Relaxed crystal structures

Ti48PS24 (P2/m), no spin, relaxed in r2SCAN:
{"group": "P2/m", "cell": {"a": 14.022, "b": 6.659, "c": 11.429, "beta": 89.98}, "sites": [["P", "1a", 0, 0, 0], ["Ti", "4o", 0.113, 0.2544, 0.0306], ["Ti", "4o", 0.5791, 0.2495, 0.0899], ["Ti", "4o", 0.7066, 0.2499, 0.3118], ["Ti", "4o", 0.4797, 0.2504, 0.3472], ["Ti", "4o", 0.9217, 0.2556, 0.3848], ["Ti", "4o", 0.2448, 0.2499, 0.4113], ["S", "4o", 0.2949, 0.25, 0.0667], ["S", "4o", 0.848, 0.2543, 0.1884], ["S", "4o", 0.0907, 0.2531, 0.2588], ["Ti", "2m", 0.3909, 0, 0.5293], ["Ti", "2m", 0.9206, 0, 0.5849], ["Ti", "2m", 0.7904, 0, 0.8077], ["Ti", "2m", 0.0244, 0, 0.8106], ["Ti", "2m", 0.5774, 0, 0.8812], ["Ti", "2m", 0.258, 0, 0.9107], ["S", "2m", 0.2082, 0, 0.5654], ["S", "2m", 0.6483, 0, 0.6859], ["S", "2m", 0.4118, 0, 0.7536], ["Ti", "2n", 0.3906, 0.5, 0.5299], ["Ti", "2n", 0.9191, 0.5, 0.587], ["Ti", "2n", 0.7901, 0.5, 0.8082], ["Ti", "2n", 0.0198, 0.5, 0.8412], ["Ti", "2n", 0.5769, 0.5, 0.881], ["Ti", "2n", 0.2595, 0.5, 0.9106], ["S", "2n", 0.2088, 0.5, 0.5653], ["S", "2n", 0.6484, 0.5, 0.6853], ["S", "2n", 0.4118, 0.5, 0.754]]}

AgTi48S24 (Pm), no spin, relaxed in r2SCAN:
{"group": "Pm", "cell": {"a": 14.034, "b": 6.69, "c": 11.47, "beta": 89.92}, "sites": [["S", "1a", 0, 0, 0], ["Ti", "2c", 0.1112, 0.2514, 0.0333], ["Ti", "2c", 0.8888, 0.2518, 0.9687], ["Ti", "2c", 0.581, 0.2498, 0.0898], ["Ti", "2c", 0.4245, 0.2386, 0.9201], ["Ti", "2c", 0.7086, 0.2502, 0.3118], ["Ti", "2c", 0.288, 0.235, 0.6869], ["Ti", "2c", 0.4812, 0.2499, 0.3442], ["Ti", "2c", 0.5241, 0.2426, 0.6459], ["Ti", "2c", 0.9225, 0.2548, 0.3849], ["Ti", "2c", 0.0792, 0.2574, 0.6157], ["Ti", "2c", 0.2441, 0.2516, 0.4099], ["Ti", "2c", 0.7575, 0.2505, 0.5897], ["S", "2c", 0.2934, 0.25, 0.0684], ["S", "2c", 0.708, 0.2501, 0.9352], ["S", "2c", 0.8502, 0.2531, 0.1883], ["S", "2c", 0.1506, 0.2542, 0.8143], ["S", "2c", 0.0923, 0.2538, 0.2597], ["S", "2c", 0.9085, 0.254, 0.7409], ["Ti", "1a", 0.3908, 0, 0.5282], ["Ti", "1a", 0.6112, 0, 0.4693], ["Ti", "1a", 0.9222, 0, 0.5863], ["Ti", "1a", 0.079, 0, 0.4139], ["Ti", "1a", 0.7916, 0, 0.8079], ["Ti", "1a", 0.2098, 0, 0.1939], ["Ti", "1a", 0.02, 0, 0.8105], ["Ti", "1a", 0.9802, 0, 0.1897], ["Ti", "1a", 0.5826, 0, 0.8817], ["Ti", "1a", 0.423, 0, 0.1191], ["Ti", "1a", 0.2572, 0, 0.9113], ["Ti", "1a", 0.7439, 0, 0.09], ["S", "1a", 0.2066, 0, 0.5612], ["S", "1a", 0.7934, 0, 0.4358], ["S", "1a", 0.6514, 0, 0.685], ["S", "1a", 0.3522, 0, 0.3141], ["S", "1a", 0.4131, 0, 0.7549], ["S", "1a", 0.5902, 0, 0.2461], ["Ti", "1b", 0.3926, 0.5, 0.5224], ["Ti", "1b", 0.6102, 0.5, 0.4692], ["Ti", "1b", 0.9207, 0.5, 0.5873], ["Ti", "1b", 0.0811, 0.5, 0.4135], ["Ti", "1b", 0.7909, 0.5, 0.8094], ["Ti", "1b", 0.2099, 0.5, 0.1932], ["Ti", "1b", 0.0177, 0.5, 0.842], ["Ti", "1b", 0.9819, 0.5, 0.1593], ["Ti", "1b", 0.5826, 0.5, 0.8861], ["Ti", "1b", 0.4242, 0.5, 0.1197], ["Ti", "1b", 0.2529, 0.5, 0.9184], ["Ti", "1b", 0.743, 0.5, 0.0913], ["S", "1b", 0.2107, 0.5, 0.5651], ["S", "1b", 0.7923, 0.5, 0.4358], ["S", "1b", 0.6482, 0.5, 0.685], ["S", "1b", 0.3529, 0.5, 0.3128], ["Ag", "1b", 0.4111, 0.5, 0.7575], ["S", "1b", 0.5902, 0.5, 0.2455]]}
